Relaxed structures from a DFT study of these cases:
- an O vacancy near the interface of amorphous SiO2 on amorphous InGaZnO4
- an O vacancy with 2 N in place of 2 O beside it near the interface of amorphous SiO2 on amorphous InGaZnO4

They can include metastable forms and reference structures, such as a clean host or a free molecule. Learned potentials proposed many of the starting structures, and made any amorphous part.

A periodic cell (Ga20In20N2O147Si35Zn20, charge +3, net moment 1 μB), relaxed in r2SCAN:
244
Lattice="11 0 0 0 11 0 0 0 26.3236" pbc="T T T"
Si 9.352 10.12 0.115
O 4.744 10.295 0.146
O 7.656 10 0.195
O 6.731 1.923 0.385
Zn 8.862 2.165 0.518
O 1.58 7.485 0.533
O 9.797 0.569 0.556
O 4.667 3.78 0.586
Zn 0.472 5.809 0.569
Ga 6.3 0.184 0.73
O 2.165 2.524 0.742
O 2.087 10.421 0.826
In 5.432 5.828 0.94
O 9.568 6.023 1.027
O 6.662 7.508 1.172
O 10.036 9.037 1.153
In 8.654 7.601 1.891
Ga 0.933 8.761 1.875
Zn 3.047 3.889 1.953
O 9.112 3.214 2.141
In 1.888 1.018 2.187
O 1.093 4.748 2.204
O 6.066 10.857 2.514
Zn 4.592 9.434 2.628
O 4.321 5.441 2.71
O 2.699 8.488 2.848
Ga 10.724 3.627 2.857
O 10.978 7.513 3.114
O 0.736 10.298 3.142
O 6.061 2.885 3.247
Zn 7.89 2.414 3.322
O 0.539 2.082 3.44
O 3.497 10.966 3.354
O 3.212 2.588 3.472
O 8.175 8.547 3.712
Ga 5.547 4.545 3.827
Zn 0.842 5.929 3.832
Zn 3.668 7.035 3.75
Zn 7.392 10.288 3.859
In 5.024 1.252 4.008
O 7.017 5.657 3.95
O 8.547 0.84 4.243
O 5.133 8.297 4.224
Ga 2.238 9.854 4.164
O 10.355 4.527 4.512
In 10.633 0.602 4.622
Zn 6.817 7.438 4.841
In 9.961 8.131 4.825
O 2.39 6.187 4.977
Ga 2.525 2.224 5.149
In 8.399 4.915 5.341
O 6.177 10.962 5.315
O 1.747 0.577 5.452
O 4.784 4.661 5.515
O 2.662 9.022 5.728
O 10.646 9.816 5.728
O 7.24 3.19 5.768
O 8.604 6.938 5.944
Zn 5.015 9.375 5.934
O 4.242 1.935 5.969
O 0.169 7.024 6.232
O 1.814 3.557 6.279
Zn 10.814 3.563 6.27
Ga 3.11 4.965 6.264
In 7.814 1.194 6.364
O 10.028 1.756 6.378
Ga 1.899 7.537 6.531
Ga 5.604 3.504 6.784
O 6.135 7.935 6.867
O 9.384 4.655 7.297
In 2.023 10.48 7.272
O 3.147 6.425 7.441
O 8.152 10.256 7.359
Ga 9.933 6.489 7.525
Zn 10.004 10.165 7.476
O 4.255 10.171 7.6
Ga 4.478 0.99 7.668
O 6.104 1.819 7.747
O 3.924 3.929 7.905
O 6.404 4.83 7.981
Zn 5.198 6.606 7.96
Ga 7.439 8.657 7.951
O 1.608 8.605 8.214
O 2.744 1.266 8.341
Zn 10.334 1.703 8.397
O 0.337 0.014 8.475
Ga 2.376 3.068 8.494
O 8.433 2.158 8.588
O 8.694 7.414 8.649
Ga 7.971 3.985 8.658
O 0.546 3.212 8.818
O 0.369 6.13 8.813
In 2.312 6.956 9.436
O 4.411 7.636 9.484
Ga 6.757 1.48 9.557
Ga 10.828 4.651 9.733
O 6.845 9.142 9.652
O 5 0.708 9.837
Zn 4.92 4.241 9.77
In 4.752 9.631 9.788
Zn 0.853 9.608 9.95
O 8.975 4.884 9.979
O 6.579 3.251 10.227
O 3.136 3.104 10.297
Ga 8.137 6.554 10.292
O 3.6 5.605 10.623
O 2.752 10.111 10.723
In 2.974 1.135 10.771
O 6.461 6.087 10.775
O 10.222 10.361 10.763
O 7.601 0.728 11.041
In 8.29 9.695 11.039
O 1.375 7.994 11.088
Ga 4.893 6.837 11.299
O 0.671 4.925 11.367
O 9.659 2.582 11.479
O 9.03 7.518 11.564
Ga 10.42 0.905 11.733
Zn 2.531 4.327 11.658
O 1.15 1.513 11.887
In 7.669 2.635 12.027
O 4.769 8.644 11.97
In 0.093 6.927 12.309
Zn 10.598 3.827 12.61
In 2.676 9.045 12.668
O 3.503 1.052 12.937
N 5.686 2.819 12.901
O 7.608 9.451 12.992
O 4.502 6.24 13.182
O 9.904 0.073 13.386
Si 4.988 1.313 13.41
O 5.899 0.035 13.496
N 10.105 5.459 13.54
Ga 5.742 9.1 13.531
O 2.777 4.445 13.585
O 1.992 7.148 13.551
Zn 8.509 7.826 13.554
O 10.393 8.409 13.672
O 1.317 10.247 13.834
Zn 7.889 0.167 13.944
In 1.605 1.43 13.955
Si 3.057 6.039 13.96
O 8.275 2.082 14.078
O 10.907 2.71 14.17
Si 10.752 9.886 14.151
In 5.006 4.385 14.303
O 6.605 7.729 14.473
O 4.045 9.241 14.495
O 5.473 2.348 14.588
Si 9.518 2.562 15.03
O 6.592 5.133 15.195
Si 9.764 5.443 15.235
O 8.668 6.65 15.4
O 3.516 5.9 15.55
Si 7.007 6.612 15.575
O 2.353 1.879 15.745
O 9.157 4.012 15.653
O 10.285 10.004 15.704
O 0.085 5.729 16.092
Si 4.083 9.677 16.084
O 9.818 1.531 16.224
O 5.361 10.677 16.197
O 7.87 10.867 16.406
O 2.775 10.45 16.617
Si 9.489 0.017 16.678
O 4.432 3.842 16.817
O 4.386 8.429 17.037
Si 2.49 1 17.081
Si 3.561 5.213 17.056
O 6.644 7.065 17.069
Si 6.473 0.261 17.208
O 6.258 1.868 17.298
O 2.075 4.907 17.576
Si 0.571 5.534 17.626
Si 4.937 2.647 17.854
Si 5.318 7.447 17.917
O 1.191 1.036 18.03
O 3.742 1.568 17.958
O 4.392 6.124 18.09
O 9.899 10.776 18.202
O 0.613 7.016 18.26
O 10.575 4.575 18.455
O 6.436 10.608 18.679
Si 10.932 0.766 19.001
O 10.07 2.108 19.262
O 5.312 3.3 19.273
O 5.848 8.12 19.287
O 2.622 8.092 19.608
Si 1.151 7.418 19.726
Si 10.35 3.615 19.751
Si 5.884 9.652 19.878
O 4.34 9.967 20.255
O 0.413 0.102 20.374
O 3.145 4.151 20.418
O 0.17 8.479 20.444
O 0.694 3.54 20.634
Si 4.726 3.964 20.625
O 1.27 6.072 20.601
O 9.139 4.168 20.691
O 5.336 5.446 20.861
Si 3.346 8.844 20.859
Si 1.771 4.626 21.099
O 6.716 9.837 21.238
Si 0.638 9.794 21.289
O 2.197 9.603 21.701
O 4.096 7.711 21.752
O 5.017 3.05 21.922
Si 5.054 6.455 22.097
Si 8.852 4.019 22.279
O 7.567 3.088 22.537
O 6.505 7.016 22.491
O 10.816 9.934 22.648
O 1.928 4.719 22.697
O 6.066 0.887 22.85
Si 6.745 10.42 22.778
O 8.936 8.105 22.866
Si 6.122 2.486 22.96
O 10.199 3.467 22.985
O 8.582 5.461 23.036
O 8.324 10.665 23.092
Si 7.904 6.937 23.249
O 4.386 5.574 23.314
Si 9.455 9.563 23.394
Si 2.942 5.064 23.894
O 6.082 9.439 23.86
O 5.765 2.942 24.486
Si 10.596 3.46 24.559
O 2.389 6.346 24.736
O 0.75 2.361 24.83
O 2.989 3.701 24.796
O 7.645 6.98 24.865
O 9.753 9.55 24.979
O 2.855 9.09 25.09
O 3.007 0.927 25.165
O 10.925 4.942 25.183
O 9.144 3.191 25.283
Si 2.259 2.378 25.436
In 8.733 5.288 25.637
In 6.215 8.474 25.633
Si 2.779 7.575 25.715
Si 3.157 10.473 25.918
Si 5.955 3.247 26.063
O 4.335 7.295 26.199
O 6.893 4.579 26.305

A periodic cell (Ga20In20N2O147Si35Zn20, charge +3, net moment 1 μB), relaxed in r2SCAN:
244
Lattice="11 0 0 0 11 0 0 0 26.3236" pbc="T T T"
O 6.9 4.532 0.102
Si 9.437 10.104 0.051
O 7.774 10.087 0.201
Zn 8.813 2.065 0.33
O 4.669 10.292 0.322
Zn 0.592 5.76 0.441
O 10.003 0.572 0.494
O 6.773 1.883 0.466
O 1.709 7.405 0.593
O 1.991 2.43 0.669
O 4.678 3.669 0.742
O 1.939 10.313 0.749
Ga 6.296 0.121 0.76
O 9.707 5.975 0.995
O 10.179 9.048 1.04
O 6.866 7.465 1.124
In 5.598 5.804 1.239
In 0.86 0.889 1.592
O 9.144 3.261 1.827
In 8.871 7.602 1.822
Zn 2.919 3.754 1.898
Ga 1.006 8.722 1.862
O 1.1 4.774 2.15
O 6.095 10.883 2.55
Zn 4.505 9.604 2.616
Ga 10.665 3.72 2.718
O 4.122 5.549 2.677
O 2.674 8.657 2.86
Zn 7.843 2.587 2.967
O 10.926 7.568 3.083
O 0.56 10.357 3.098
O 0.449 2.129 3.231
O 3.518 0.13 3.427
O 8.194 8.705 3.438
O 6.13 2.895 3.568
O 6.71 5.537 3.575
O 3.46 3.088 3.674
Zn 3.566 7.14 3.721
Ga 5.09 4.412 3.844
Zn 0.784 5.974 3.784
Zn 7.582 10.462 3.777
O 8.523 1.15 4.073
In 5.08 1.229 4.108
Ga 2.147 10.142 4.082
O 5.083 8.366 4.202
O 10.204 4.587 4.339
Zn 6.776 7.454 4.272
In 10.559 0.783 4.652
In 9.843 8.27 4.781
O 2.305 6.275 4.967
Ga 2.553 2.337 5.092
In 8.203 5.005 5.053
O 6.383 0.009 5.337
O 1.623 0.765 5.376
O 8.286 6.998 5.471
O 4.742 4.823 5.631
O 1.973 9.167 5.6
O 9.794 10.106 5.669
Zn 5.259 9.393 5.899
O 4.229 1.995 6.008
O 0.048 7.111 6.114
O 7.254 3.502 6.22
O 1.684 3.645 6.155
Zn 10.713 3.765 6.174
In 7.798 1.355 6.254
O 9.874 1.993 6.319
Ga 2.992 5.04 6.274
Ga 1.797 7.6 6.473
Ga 5.39 3.516 6.859
O 9.326 4.933 7.118
O 6.141 8.137 7.152
O 4.061 10.206 7.155
In 1.938 10.556 7.218
O 3.095 6.558 7.405
Ga 10.013 6.644 7.553
Zn 9.858 9.972 7.605
Ga 4.511 0.86 7.722
O 6.029 1.901 7.787
O 3.643 3.958 7.849
Zn 5.156 6.679 7.905
O 7.842 10.697 7.981
O 9.186 8.189 8.106
Ga 7.904 4.158 8.216
Ga 7.453 8.831 8.178
O 0.206 0.107 8.255
Zn 10.209 1.742 8.32
O 6.095 4.849 8.261
O 1.581 8.651 8.261
O 2.756 1.209 8.399
Ga 2.182 2.979 8.478
O 8.38 2.4 8.707
O 0.37 3.287 8.752
O 0.363 6.131 8.762
Ga 7.09 1.02 9.23
In 2.271 6.96 9.423
O 5.227 0.337 9.581
Zn 4.579 4.197 9.635
O 4.467 7.496 9.615
Ga 10.594 4.734 9.682
O 8.72 5.238 9.658
O 7.111 8.434 10.004
Zn 0.931 9.509 9.975
O 2.98 3.032 10.223
In 4.934 9.411 10.152
O 5.95 3.081 10.555
O 3.386 5.514 10.617
Ga 7.839 6.639 10.6
O 10.433 10.412 10.699
In 3.003 1.061 10.789
O 2.911 10.027 10.838
O 7.699 0.378 10.858
O 1.41 7.903 11.159
O 0.369 4.897 11.329
Ga 4.715 6.6 11.391
O 9.633 2.483 11.537
Zn 2.187 4.188 11.535
In 8.632 9.6 11.465
O 6.446 5.914 11.57
O 9.093 7.525 11.579
Ga 10.657 0.926 11.753
O 1.284 1.668 11.905
N 6.053 2.907 11.855
O 4.78 8.404 12.103
In 7.875 1.825 12.356
In 0.187 6.782 12.487
Zn 10.222 3.936 12.716
O 3.651 1.452 12.787
In 2.653 8.914 12.784
Si 5.101 2.021 13.159
O 4.373 5.909 13.171
O 9.82 10.949 13.159
O 6.129 0.799 13.329
O 7.468 9.467 13.351
O 2.271 4.287 13.474
In 6.126 4.858 13.634
N 9.776 5.598 13.63
O 2.074 6.963 13.609
Zn 8.688 7.406 13.628
O 10.397 8.412 13.637
Ga 5.844 8.651 13.633
O 1.338 10.24 13.691
In 1.894 2.142 13.924
Si 2.978 5.663 14.022
Si 10.786 9.919 14.037
O 10.835 2.63 14.128
O 5.076 3.186 14.221
O 6.796 7.189 14.338
O 8.301 1.861 14.432
O 4.302 9.167 14.541
Zn 7.441 0.04 14.592
Si 9.607 2.487 15.19
Si 9.815 5.401 15.323
O 6.655 5.005 15.587
O 3.426 5.64 15.566
O 10.349 10.07 15.597
O 9.249 3.946 15.758
Si 7.177 6.479 15.833
O 2.357 2.136 15.857
O 8.802 6.571 15.918
O 0.247 5.582 16.061
Si 4.25 9.759 16.077
O 5.644 10.636 16.181
O 2.943 10.637 16.32
O 10.007 1.524 16.415
O 8.032 10.826 16.607
Si 9.685 10.981 16.734
Si 2.623 1.086 17.024
O 6.577 7.349 17.023
O 4.556 3.78 17.089
Si 3.631 5.087 17.08
O 4.327 8.627 17.205
Si 6.61 0.227 17.372
O 6.426 1.822 17.455
Si 0.665 5.423 17.619
O 2.164 4.816 17.706
Si 5.255 7.526 17.944
O 1.386 0.967 18.039
O 3.918 1.43 17.956
Si 5.067 2.569 17.997
O 4.407 6.17 18.01
O 10.16 10.619 18.214
O 0.636 6.91 18.266
O 10.639 4.466 18.429
O 6.447 10.536 18.804
Si 0.141 0.672 19.001
O 10.224 1.972 19.273
O 5.806 8.067 19.373
O 5.394 3.083 19.493
O 2.628 8.031 19.629
Si 10.423 3.505 19.714
Si 1.153 7.35 19.721
Si 5.851 9.585 19.984
O 0.655 0.036 20.375
O 0.172 8.433 20.419
O 4.311 9.905 20.364
O 3.205 4.172 20.473
O 0.742 3.511 20.646
O 9.13 3.99 20.585
Si 4.762 3.878 20.737
O 1.274 6.049 20.667
Si 3.343 8.73 20.912
O 5.458 5.333 20.952
Si 1.803 4.604 21.128
Si 0.688 9.713 21.283
O 6.67 9.766 21.355
O 4.109 7.582 21.766
O 2.191 9.41 21.814
O 4.934 3.013 22.094
Si 5.106 6.373 22.14
Si 8.834 3.945 22.171
O 7.529 3.063 22.532
O 6.505 7.022 22.586
O 10.784 9.958 22.573
O 1.96 4.672 22.739
O 8.621 5.435 22.817
O 8.945 8.093 22.842
O 6.047 0.858 22.948
O 10.191 3.407 22.878
Si 6.723 10.394 22.867
Si 6.112 2.458 23.046
O 8.306 10.655 23.125
Si 7.975 6.863 23.199
Si 9.456 9.555 23.338
O 4.436 5.507 23.368
Si 2.996 4.984 23.926
O 6.085 9.455 24.01
Si 10.602 3.404 24.436
O 5.818 2.91 24.59
O 0.753 2.287 24.696
O 3.036 3.601 24.809
O 2.467 6.232 24.839
O 7.788 6.846 24.831
O 9.813 9.572 24.914
O 9.134 3.118 25.144
O 10.929 4.855 25.119
O 2.976 8.983 25.143
O 2.979 0.831 25.166
Si 2.238 2.296 25.372
In 6.309 8.282 25.614
In 8.759 5.168 25.712
Si 2.92 7.473 25.787
Si 3.142 10.398 25.956
Si 5.943 3.216 26.169
O 4.475 7.185 26.264

A periodic cell (Ga20In20N2O147Si35Zn20, charge +1, net moment 1 μB), relaxed in r2SCAN:
244
Lattice="11 0 0 0 11 0 0 0 26.3236" pbc="T T T"
O 6.886 4.556 0.016
Si 9.341 10.089 0.113
O 4.766 10.298 0.059
O 7.646 9.971 0.182
O 6.73 1.898 0.415
O 9.785 0.552 0.496
O 1.549 7.481 0.523
Zn 8.849 2.15 0.576
O 4.649 3.756 0.58
Zn 0.447 5.788 0.576
Ga 6.297 0.156 0.73
O 2.162 2.513 0.725
O 2.131 10.436 0.815
In 5.397 5.81 0.932
O 9.541 6.019 0.996
O 6.629 7.488 1.157
O 10.012 9.025 1.175
In 8.62 7.577 1.881
Ga 0.918 8.709 1.91
Zn 3.009 3.871 1.968
In 1.907 1 2.191
O 9.059 3.205 2.183
O 1.062 4.724 2.196
O 6.051 10.786 2.497
O 4.289 5.411 2.69
Zn 4.597 9.375 2.679
Ga 10.696 3.596 2.86
O 2.695 8.449 2.852
O 10.971 7.456 3.1
O 0.743 10.256 3.124
O 6.008 2.839 3.176
O 0.488 2.024 3.371
Zn 7.857 2.44 3.438
O 3.507 10.92 3.356
O 3.16 2.536 3.459
O 8.161 8.52 3.686
Ga 5.535 4.503 3.786
Zn 3.647 6.992 3.774
O 7.002 5.614 3.921
Zn 0.814 5.877 3.882
Zn 7.397 10.261 3.853
In 5.029 1.206 4.009
O 8.554 0.801 4.23
O 5.13 8.228 4.237
Ga 2.232 9.834 4.177
O 10.359 4.488 4.514
In 10.637 0.576 4.617
In 9.95 8.104 4.8
Zn 6.821 7.394 4.859
O 2.387 6.129 4.982
Ga 2.547 2.179 5.175
In 8.385 4.89 5.349
O 6.18 10.906 5.292
O 1.752 0.53 5.429
O 4.759 4.582 5.46
O 7.26 3.11 5.617
O 2.67 8.976 5.72
O 10.654 9.778 5.693
O 4.257 1.883 5.947
O 8.594 6.91 5.876
Zn 5.017 9.335 5.945
O 0.172 6.997 6.191
O 1.824 3.518 6.286
Zn 10.817 3.531 6.309
Ga 3.129 4.932 6.285
In 7.862 1.16 6.361
O 10.062 1.715 6.37
Ga 1.903 7.5 6.555
Ga 5.622 3.462 6.727
O 6.144 7.92 6.875
O 9.401 4.637 7.256
O 8.192 10.235 7.309
In 2.053 10.434 7.285
O 3.171 6.396 7.443
Ga 9.965 6.456 7.51
Zn 10.044 10.081 7.465
O 4.269 10.133 7.599
Ga 4.5 0.952 7.706
O 6.138 1.787 7.661
O 6.487 4.853 7.757
O 3.954 3.884 7.879
Zn 5.238 6.571 7.999
Ga 7.438 8.678 7.951
O 1.607 8.561 8.196
O 2.74 1.237 8.269
Zn 10.348 1.64 8.438
O 8.458 2.156 8.53
Ga 2.369 3.018 8.46
O 0.353 10.952 8.46
O 8.72 7.43 8.554
Ga 7.929 3.991 8.655
O 0.538 3.189 8.81
O 0.406 6.073 8.755
Ga 6.786 1.475 9.487
In 2.307 6.968 9.465
O 4.42 7.616 9.497
O 5.018 0.714 9.744
Ga 10.807 4.638 9.735
O 6.899 9.197 9.651
Zn 4.848 4.157 9.8
In 4.798 9.602 9.831
O 8.961 4.935 9.91
O 6.594 3.288 10.032
Zn 0.88 9.681 10.073
O 3.144 3.071 10.236
Ga 8.174 6.631 10.241
O 3.578 5.574 10.614
O 6.491 6.114 10.68
O 2.833 10.121 10.752
O 10.312 10.595 10.806
In 3.069 1.139 10.903
O 7.606 0.752 10.97
O 1.389 8.021 11.112
In 8.406 9.773 11.062
Ga 4.915 6.749 11.334
O 0.581 4.997 11.364
O 9.104 7.705 11.364
O 9.692 2.706 11.476
Zn 2.385 4.28 11.542
Ga 10.556 1.09 11.877
O 1.267 1.736 11.931
In 7.709 2.645 11.942
O 4.809 8.545 12.025
In 0.15 6.955 12.429
N 5.803 2.889 12.726
Zn 10.328 4.135 12.699
In 2.727 9.001 12.745
O 3.606 1.221 12.963
O 7.657 9.465 12.994
O 4.548 5.869 13.146
O 9.93 0.181 13.412
Zn 8.565 7.637 13.399
O 2.499 4.258 13.479
N 9.724 5.791 13.53
O 2.143 6.986 13.496
Ga 5.843 9.139 13.543
O 5.936 0.151 13.573
Si 5.076 1.512 13.572
O 10.393 8.527 13.63
O 1.385 10.28 13.708
Zn 7.919 0.203 13.937
Si 3.082 5.742 13.908
In 1.851 2.122 13.955
O 8.229 2.145 14.095
O 10.834 2.829 14.092
Si 10.845 9.986 14.107
In 5.473 4.268 14.35
O 6.71 7.61 14.339
O 4.146 9.22 14.506
O 4.978 2.331 14.954
Si 9.497 2.648 15.017
Si 9.681 5.581 15.225
O 3.528 5.614 15.481
O 9.117 4.1 15.611
O 6.514 5.279 15.653
Si 7.049 6.776 15.706
O 10.421 10.115 15.685
O 8.678 6.731 15.825
O 2.114 2.163 15.93
O 0.096 5.717 16.032
Si 4.066 9.756 16.06
O 9.809 1.621 16.223
O 5.439 10.588 16.267
O 2.778 10.666 16.363
O 7.935 10.863 16.412
Si 9.555 0.08 16.638
O 6.484 7.552 16.993
Si 2.47 1.108 17.072
O 4.477 3.817 17.073
Si 3.578 5.147 17.056
O 4.083 8.567 17.142
Si 6.547 0.215 17.241
O 6.329 1.812 17.409
O 2.072 4.929 17.587
Si 0.569 5.551 17.563
Si 5.145 7.602 17.889
O 3.777 1.497 17.971
Si 4.988 2.564 17.955
O 4.371 6.193 17.996
O 1.262 0.98 18.138
O 0.626 7.034 18.225
O 9.925 10.812 18.176
O 10.569 4.62 18.445
O 6.5 10.556 18.72
Si 10.938 0.77 19.017
O 10.093 2.131 19.251
O 5.679 8.136 19.33
O 5.366 3.116 19.433
O 2.628 8.164 19.594
Si 10.338 3.647 19.721
Si 1.18 7.433 19.678
Si 5.867 9.656 19.907
O 0.323 0.097 20.425
O 3.129 4.048 20.409
O 0.178 8.457 20.433
O 4.348 10.037 20.35
O 0.654 3.589 20.645
O 1.368 6.092 20.553
Si 4.705 3.887 20.677
O 9.114 4.161 20.679
O 5.263 5.4 20.868
Si 3.341 8.88 20.869
Si 1.785 4.63 21.068
Si 0.611 9.773 21.292
O 6.736 9.8 21.254
O 2.173 9.617 21.709
O 4.061 7.711 21.753
O 4.954 3.049 22.037
Si 5.018 6.447 22.076
Si 8.828 3.991 22.263
O 6.489 6.988 22.432
O 7.539 3.062 22.517
O 1.937 4.74 22.669
O 10.803 9.864 22.667
Si 6.744 10.388 22.785
O 6.068 0.858 22.862
O 8.908 8.063 22.869
Si 6.11 2.456 22.992
O 10.162 3.436 22.991
O 8.548 5.427 23.035
O 8.319 10.628 23.129
Si 7.861 6.903 23.233
O 4.378 5.6 23.335
Si 9.441 9.509 23.41
O 6.067 9.392 23.842
Si 2.927 5.075 23.885
O 5.792 2.904 24.524
Si 10.573 3.438 24.563
O 2.354 6.349 24.727
O 0.744 2.354 24.815
O 2.973 3.708 24.781
O 7.579 6.937 24.845
O 9.743 9.472 24.993
O 3.004 0.931 25.128
O 2.837 9.088 25.077
O 10.902 4.926 25.171
O 9.135 3.162 25.311
Si 2.254 2.377 25.423
In 8.705 5.264 25.62
In 6.178 8.462 25.632
Si 2.748 7.577 25.708
Si 3.166 10.479 25.89
Si 5.956 3.219 26.099
O 4.301 7.284 26.195

A periodic cell (Ga20In20N2O147Si35Zn20), relaxed in r2SCAN:
244
Lattice="11 0 0 0 11 0 0 0 26.3236" pbc="T T T"
O 6.882 4.55 0.008
Si 9.322 10.081 0.086
O 4.762 10.309 0.062
O 7.629 9.976 0.181
O 9.779 0.558 0.374
O 6.725 1.898 0.418
O 1.561 7.496 0.525
Zn 8.857 2.148 0.573
O 4.641 3.764 0.576
Zn 0.473 5.795 0.554
Ga 6.286 0.162 0.747
O 2.163 2.526 0.721
O 2.123 10.445 0.839
In 5.408 5.807 0.945
O 9.571 6.052 0.957
O 6.655 7.473 1.142
O 10.016 9.063 1.172
In 8.652 7.578 1.883
Ga 0.933 8.736 1.911
Zn 3.011 3.891 1.988
O 9.062 3.284 2.106
In 1.94 1.031 2.208
O 1.094 4.766 2.173
O 6.065 10.79 2.513
O 4.308 5.426 2.698
Zn 4.639 9.388 2.734
Ga 10.703 3.647 2.811
O 2.733 8.472 2.85
O 10.964 7.505 3.086
O 5.988 2.857 3.16
O 0.734 10.242 3.182
O 0.442 2.032 3.268
O 3.155 2.518 3.437
Zn 7.859 2.569 3.398
O 3.542 10.939 3.38
O 8.149 8.559 3.63
Ga 5.565 4.523 3.806
Zn 3.679 7.007 3.78
Zn 7.496 10.338 3.822
O 7.027 5.64 3.895
Zn 0.821 5.939 3.891
O 8.552 0.933 4.147
In 5.075 1.218 4.064
Ga 2.266 9.856 4.17
O 5.15 8.245 4.304
O 10.342 4.591 4.412
In 10.627 0.646 4.612
Zn 6.871 7.427 4.832
In 9.951 8.232 4.773
O 2.414 6.176 4.972
Ga 2.555 2.18 5.173
O 6.301 10.919 5.314
O 1.694 0.547 5.433
In 8.4 4.939 5.389
O 4.783 4.589 5.461
O 7.275 3.177 5.582
O 2.618 9.05 5.737
O 9.983 10.009 5.742
O 8.613 6.959 5.818
O 4.217 1.791 5.961
Zn 5.136 9.373 5.987
O 1.802 3.596 6.074
O 0.241 7.176 6.099
O 10.1 1.906 6.246
Zn 10.878 3.7 6.197
In 7.943 1.239 6.318
Ga 3.125 4.937 6.27
Ga 1.972 7.545 6.558
Ga 5.623 3.526 6.795
O 6.247 7.987 6.972
O 9.569 4.799 7.217
In 2.114 10.52 7.315
O 3.209 6.442 7.425
Ga 10.051 6.642 7.435
O 6.176 1.877 7.618
O 4.272 10.129 7.566
O 6.559 4.909 7.745
Zn 9.959 9.947 7.679
Ga 4.614 0.925 7.785
O 3.903 3.929 7.768
O 7.912 10.639 7.939
Zn 5.275 6.524 7.993
Ga 7.524 8.774 8.034
Zn 10.52 1.772 8.238
O 9.281 8.17 8.193
O 0.358 0.032 8.35
O 1.686 8.632 8.251
O 8.619 2.246 8.409
O 2.869 1.272 8.466
Ga 2.555 3.098 8.669
Ga 7.883 3.972 8.727
O 0.445 6.184 8.702
O 0.695 3.289 8.855
Ga 7.144 1.179 9.263
In 2.317 6.978 9.478
O 4.495 7.491 9.542
Ga 10.756 4.763 9.612
O 5.303 0.481 9.655
O 8.871 5.186 9.754
O 7.098 8.47 9.854
In 4.87 9.463 9.891
O 6.826 3.033 10.004
Zn 0.959 9.62 9.995
O 3.366 3.082 10.414
Ga 7.831 6.617 10.506
O 2.914 10.061 10.736
O 3.264 5.692 10.829
O 10.442 10.483 10.801
O 7.777 0.496 10.879
In 3.066 1.081 10.9
Zn 5.224 3.733 10.855
O 6.308 5.741 11.011
In 8.584 9.588 11.149
O 1.37 8.019 11.16
O 0.435 4.949 11.316
O 9.087 7.521 11.443
O 9.63 2.607 11.474
Ga 4.747 6.623 11.453
Zn 2.229 4.221 11.572
Ga 10.579 1.034 11.82
O 1.274 1.743 11.883
In 7.659 2.325 11.948
O 4.804 8.456 12.049
In 0.16 6.862 12.443
N 5.733 2.813 12.57
Zn 10.221 4.054 12.661
In 2.692 8.942 12.749
O 3.568 1.098 12.956
O 7.664 9.373 13.048
O 4.502 5.727 13.246
O 9.908 0.105 13.35
O 5.939 0.133 13.528
Si 5.041 1.5 13.54
O 2.377 4.203 13.524
O 2.126 6.925 13.527
Zn 8.577 7.543 13.516
N 9.723 5.71 13.565
O 10.388 8.469 13.614
Ga 5.835 9.089 13.552
O 1.369 10.244 13.713
Zn 7.898 0.101 14.001
In 1.867 2.074 13.961
Si 3.024 5.652 13.977
O 8.198 2.04 14.142
O 10.805 2.741 14.063
Si 10.826 9.938 14.08
In 5.594 4.09 14.281
O 6.673 7.533 14.372
O 4.136 9.174 14.499
O 4.814 2.259 14.939
Si 9.494 2.561 15.012
Si 9.663 5.483 15.246
O 9.098 4.003 15.627
O 3.377 5.617 15.564
O 6.437 5.184 15.668
Si 6.998 6.669 15.72
O 10.376 10.055 15.657
O 8.633 6.623 15.836
O 1.98 2.077 15.96
O 0.069 5.641 16.062
Si 4.055 9.705 16.05
O 9.821 1.556 16.237
O 5.434 10.528 16.254
O 2.764 10.603 16.362
O 7.919 10.821 16.414
Si 9.544 0.02 16.637
O 6.463 7.436 17.027
Si 2.434 1.038 17.074
O 4.42 3.781 17.097
Si 3.516 5.104 17.095
O 4.081 8.515 17.134
Si 6.523 0.181 17.23
O 6.296 1.776 17.388
Si 0.532 5.491 17.594
O 2.026 4.859 17.68
Si 4.947 2.517 17.938
Si 5.115 7.538 17.901
O 3.751 1.437 17.956
O 4.313 6.15 18.043
O 1.268 0.869 18.186
O 0.577 6.987 18.235
O 9.912 10.74 18.174
O 10.508 4.577 18.465
O 6.476 10.528 18.713
Si 10.918 0.698 19.026
O 10.088 2.07 19.247
O 5.654 8.104 19.332
O 5.33 3.047 19.43
O 2.587 8.145 19.574
Si 10.309 3.587 19.727
Si 1.152 7.392 19.677
Si 5.838 9.628 19.896
O 4.316 10.009 20.333
O 3.105 3.985 20.442
O 0.26 0.039 20.453
O 1.368 6.053 20.546
O 0.15 8.402 20.452
O 0.626 3.556 20.651
Si 4.687 3.831 20.674
O 9.075 4.084 20.678
O 5.243 5.349 20.848
Si 3.314 8.848 20.848
Si 1.762 4.591 21.076
O 6.702 9.781 21.245
Si 0.585 9.718 21.308
O 4.037 7.671 21.718
O 2.154 9.579 21.703
O 4.955 3.008 22.038
Si 4.995 6.409 22.047
Si 8.809 3.945 22.268
O 6.464 6.951 22.401
O 7.535 3.002 22.541
O 1.899 4.731 22.678
O 10.799 9.798 22.696
O 8.879 8.019 22.831
Si 6.729 10.354 22.781
O 6.049 0.819 22.889
Si 6.097 2.419 23.01
O 10.159 3.416 22.983
O 8.519 5.389 23.008
O 8.311 10.588 23.101
Si 7.832 6.862 23.211
O 4.352 5.574 23.309
Si 9.413 9.453 23.401
O 6.066 9.345 23.833
Si 2.906 5.069 23.883
O 5.772 2.885 24.532
Si 10.57 3.435 24.556
O 2.356 6.354 24.726
O 0.74 2.35 24.81
O 2.965 3.704 24.774
O 7.559 6.905 24.82
O 9.68 9.388 24.985
O 2.991 0.927 25.135
O 2.835 9.096 25.09
O 10.907 4.924 25.153
O 9.13 3.167 25.297
Si 2.247 2.378 25.428
In 8.703 5.258 25.626
In 6.186 8.452 25.64
Si 2.758 7.581 25.712
Si 3.161 10.484 25.91
Si 5.947 3.216 26.105
O 4.31 7.279 26.188
